Relaxed surfaces of NaVN2 (P41212)

Miller indices refer to the conventional cell with roughly a = 5.4 Å, c = 7.2 Å. A slab's termination, or an adsorbate's site, needn't be the most stable one. Unless it was free, the lattice is the bulk crystal's, which may come from another functional.

A (213) slab (48 N, 24 Na and 24 V atoms), relaxed in r2SCAN with the first 37 atoms held:
96
Lattice="10.6238 0 0 2.8368 11.9432 0 0 0 24.9208" pbc="T T F"
Na 6.609 6.738 10.519
N 7.747 3.163 10.621
N 5.518 1.256 10.855
N 4.994 4.09 10.925
Na 11.441 6.639 10.956
N 10.302 11.03 11.041
Na 3.713 8.261 11.096
N 10.218 0.053 11.167
N 1.629 2.18 11.169
Na 9.025 8.901 11.241
V 12.005 10.541 11.303
N 9.694 5.038 11.727
N 2.959 6.008 11.843
V 6.044 10.406 11.895
V 9.025 11.933 11.931
V 0.876 0.856 12.128
Na 3.772 2.365 12.242
N 7.747 10.733 12.343
N 5.518 8.826 12.578
N 4.994 11.66 12.647
Na 8.604 2.266 12.679
Na 11.5 3.888 12.818
N 7.465 6.657 12.763
N 10.218 7.623 12.89
N 12.253 9.75 12.892
Na 6.188 4.528 12.964
V 9.169 6.168 13.026
N 6.858 0.665 13.449
N 10.746 1.635 13.566
V 3.207 6.033 13.617
V 6.188 7.56 13.654
V 11.5 8.426 13.851
Na 3.772 9.935 13.964
N 4.911 6.36 14.066
N 2.681 4.453 14.3
N 2.157 7.287 14.37
Na 8.604 9.836 14.401
N 10.51 11.139 6.857
N 10.842 10.193 7.358
N 2.078 7.853 7.512
Na 3.632 2.729 7.589
N 4.761 9.134 7.776
N 6.947 11.096 7.908
Na 11.534 5.583 8.047
Na 6.089 5.081 8.105
N 1.646 1.791 8.409
N 5.806 2.75 8.439
Na 5.997 0.31 8.487
V 3.625 8.135 8.486
V 11.621 8.734 8.484
V 8.765 7.278 8.64
V 6.361 9.774 8.652
Na 3.85 11.391 8.744
N 8.175 5.689 9.069
N 10.427 7.559 9.113
N 7.675 8.505 9.087
N 10.252 3.624 9.299
N 2.547 4.399 9.344
N 4.322 6.74 9.357
Na 9.129 1.521 9.544
V 1.347 2.965 9.537
N 12.759 9.323 9.737
Na 3.402 0.721 9.771
V 6.031 2.834 10.105
V 8.959 4.392 10.174
N 5.651 10.403 10.197
V 3.706 5.228 10.368
Na 11.777 11.779 13.889
N 7.379 3.138 14.635
N 9.431 5.532 14.647
Na 3.375 0.188 14.715
V 6.44 1.696 14.855
N 4.765 2.175 14.884
N 6.811 8.307 15.246
N 10.938 9.541 15.292
V 10.887 1.664 15.383
V 3.222 3.115 15.52
V 8.673 4.123 15.551
N 1.91 1.735 15.832
Na 11.584 5.012 15.851
N 9.971 0.003 15.975
N 10.063 3.034 16.081
Na 5.665 4.719 16.166
V 6.258 9.545 16.309
N 4.502 9.963 16.348
N 7.124 0.492 16.364
Na 8.411 6.941 16.356
Na 2.928 8.07 16.491
N 7.54 10.802 16.457
V 11.27 10.763 16.479
N 3.545 3.937 16.867
N 7.944 4.675 16.931
V 3.22 11.008 17.053
V 8.846 11.54 17.316
Na 8.431 2.301 17.634
N 12.499 10.113 17.683

A (102) slab (32 N, 16 Na and 16 V atoms), relaxed in r2SCAN:
64
Lattice="5.4897 0 0 0 13.1583 0 0 0 25.9463" pbc="T T F"
N 4.976 12.488 7.387
N 4.03 8.599 7.912
V 1.023 12.418 7.884
V 1.643 2.557 7.997
N 3.262 3.118 8.024
Na 1.383 5.743 8.023
Na 1.055 8.934 8.078
N 4.371 5.772 8.374
N 1.588 0.887 8.496
Na 4.119 10.745 8.813
Na 4.059 0.92 8.893
N 0.639 3.609 8.897
V 4.364 4.207 9.044
N 1.198 11.082 9.029
V 3.851 7.462 9.078
N 2.063 7.342 9.578
N 4.918 7.925 10.521
N 3.942 4.235 10.767
V 1.661 11.142 10.809
Na 1.315 1.273 10.892
N 3.365 11.701 10.911
Na 1.459 4.658 11.012
V 1.117 7.874 10.973
N 4.275 1.332 11.28
N 1.603 9.529 11.557
N 0.627 12.271 11.703
V 4.393 12.771 11.91
V 3.841 2.891 12.004
Na 4.104 9.607 12.001
Na 4.199 6.249 12.104
N 1.255 6.618 12.333
N 2.136 2.814 12.532
N 4.881 3.304 13.414
N 3.999 12.659 13.613
Na 1.454 13.028 13.842
V 1.096 3.228 13.942
Na 1.359 9.67 13.945
V 1.648 6.506 14.037
N 3.372 7.006 14.243
N 4.348 9.748 14.389
N 1.53 4.787 14.667
Na 4.204 1.46 14.934
N 0.62 7.576 15.035
V 3.862 11.402 14.973
Na 4.06 4.846 15.054
V 4.406 8.135 15.137
N 1.197 1.883 15.179
N 2.173 11.352 15.425
N 4.808 11.935 16.368
V 1.619 1.912 16.903
N 3.943 8.194 16.918
V 1.106 11.815 16.868
N 3.384 2.509 17.049
Na 1.314 5.198 17.053
Na 1.374 8.532 17.134
N 4.333 5.232 17.45
N 1.626 0.346 17.572
Na 4.128 0.375 17.923
N 0.517 3.001 17.923
V 4.388 3.561 17.949
Na 3.8 10.343 17.869
N 1.285 10.678 18.035
V 3.768 6.858 18.063
N 2.231 6.789 18.559

A (203) slab (48 N, 24 Na and 24 V atoms), relaxed in r2SCAN with the first 34 atoms held:
96
Lattice="5.4897 0 0 0 21.9454 0 0 0 25.6665" pbc="T T F"
V 1.058 9.182 11
V 3.803 17.368 11.038
N 0.686 13.691 11.349
N 4.023 5.391 11.411
Na 1.605 5.985 11.399
N 1.466 10.877 11.412
V 4.432 14.11 11.492
N 2.058 17.456 11.472
Na 1.14 2.727 11.853
Na 3.885 10.79 12
N 4.211 2.64 12.441
N 1.278 8.126 12.441
N 4.803 18.006 12.381
V 1.687 21.353 12.361
Na 4.349 7.532 12.453
N 3.431 21.772 12.503
V 1.058 18.094 12.814
V 3.803 4.335 12.852
N 0.686 0.658 13.163
N 4.023 14.304 13.225
Na 1.605 14.898 13.213
N 1.466 19.79 13.226
V 4.432 1.077 13.306
N 2.058 4.424 13.286
Na 1.14 11.64 13.667
Na 3.885 19.703 13.814
N 4.803 4.974 14.195
V 1.687 8.32 14.175
N 3.431 8.739 14.317
N 4.211 11.553 14.255
Na 4.349 16.445 14.267
N 1.278 17.039 14.255
V 1.058 5.062 14.628
V 3.803 13.248 14.666
N 4.329 18.167 7.139
Na 1.616 9.812 7.711
N 4.038 9.307 7.907
N 0.444 12.745 7.887
V 4.006 19.714 8.071
N 2.485 20.555 8.088
Na 4.182 1.368 8.425
Na 1.255 6.533 8.398
N 5.191 20.992 8.378
Na 3.753 13.909 8.477
V 4.33 17.112 8.496
N 1.41 1.494 8.745
V 1.737 3.262 8.846
N 4.284 6.514 8.845
N 1.144 12.594 8.844
N 3.399 3.685 8.866
V 1.281 21.622 8.926
V 3.821 8.331 9.22
Na 4.614 11.142 9.257
Na 1.387 18.787 9.472
N 0.698 4.473 9.621
N 4.034 18.53 9.591
V 4.42 5.013 9.68
N 2.011 8.465 9.664
Na 1.321 15.658 10.093
N 4.219 15.76 10.213
N 4.824 9.098 10.597
V 1.708 12.448 10.607
N 3.535 12.869 10.639
N 1.313 21.149 10.616
Na 4.45 20.6 10.819
Na 1.705 1.83 14.848
N 0.79 9.561 15.028
N 4.058 1.281 15.051
V 4.453 9.981 15.059
N 2.079 13.332 15.07
N 1.474 6.669 15.453
Na 4.065 6.772 15.574
N 4.756 13.965 16.002
V 1.676 17.417 15.986
N 3.443 17.957 16.046
N 1.289 3.899 16.075
Na 4.131 3.642 16.194
Na 1.87 11.287 16.409
V 1.076 14.099 16.446
V 4.025 0.808 16.74
N 3.889 9.836 16.823
N 1.539 15.916 16.822
N 0.654 18.745 16.8
V 4.482 19.168 16.821
N 4.155 20.935 16.922
V 1.586 5.318 17.17
Na 1.008 8.521 17.189
Na 1.437 21.062 17.241
N 2.446 1.438 17.289
Na 4 15.897 17.268
N 5.23 1.874 17.578
V 1.261 2.716 17.596
N 3.189 9.684 17.779
N 1.293 13.123 17.759
Na 4.36 12.618 17.955
N 1.584 4.263 18.528

A (201) slab (32 N, 16 Na and 16 V atoms), relaxed in r2SCAN with the first 26 atoms held:
64
Lattice="5.4897 0 0 0 15.5081 0 0 0 24.6477" pbc="T T F"
N 2.058 9.108 10.45
N 1.278 3.259 10.538
N 4.211 7.137 10.537
Na 1.605 0.88 10.619
Na 4.349 2.74 10.827
N 4.023 0.36 10.908
N 1.466 11.991 10.908
N 4.803 10.02 10.996
V 1.058 10.3 11.338
Na 3.885 12.189 11.468
N 3.431 4.679 11.909
V 1.687 4.242 11.979
V 4.432 6.16 12.033
N 0.686 5.723 12.103
Na 1.14 13.721 12.544
V 3.803 0.102 12.675
N 2.058 0.383 13.017
N 1.278 10.042 13.105
N 4.211 13.919 13.105
Na 1.605 7.662 13.186
Na 4.349 9.522 13.394
N 1.466 3.266 13.475
N 4.023 7.143 13.475
N 4.803 1.294 13.563
V 1.058 1.575 13.905
Na 3.885 3.464 14.036
Na 1.419 0.076 7.507
V 3.787 2.18 7.599
N 2.088 2.394 7.738
N 4.226 0.502 7.884
N 1.296 12.053 8.015
Na 1.46 9.723 8.147
Na 4.364 11.625 8.083
N 4.708 3.379 8.421
N 1.448 5.195 8.414
N 4.051 9.209 8.4
Na 3.857 5.61 8.597
V 1.068 3.639 8.746
V 1.68 12.956 9.349
N 3.452 13.483 9.264
V 4.437 14.935 9.375
N 0.64 14.505 9.461
Na 1.188 6.894 10.009
V 3.811 8.872 10.028
N 3.392 11.415 14.496
V 1.698 11.018 14.578
V 4.437 12.958 14.638
N 0.737 12.459 14.671
Na 1.129 5.117 15.002
V 3.804 6.988 15.188
N 2.054 7.237 15.508
N 1.275 1.203 15.744
N 4.237 5.262 15.707
Na 4.329 0.605 15.896
Na 1.702 14.193 15.893
N 4.764 8.274 16.01
N 4.075 13.802 16.022
N 1.501 10.05 16.23
V 1.006 8.444 16.274
Na 4.089 10.564 16.563
V 1.778 2.451 16.798
N 3.522 2.708 16.846
V 4.501 4.172 17.003
N 0.721 3.842 17.159
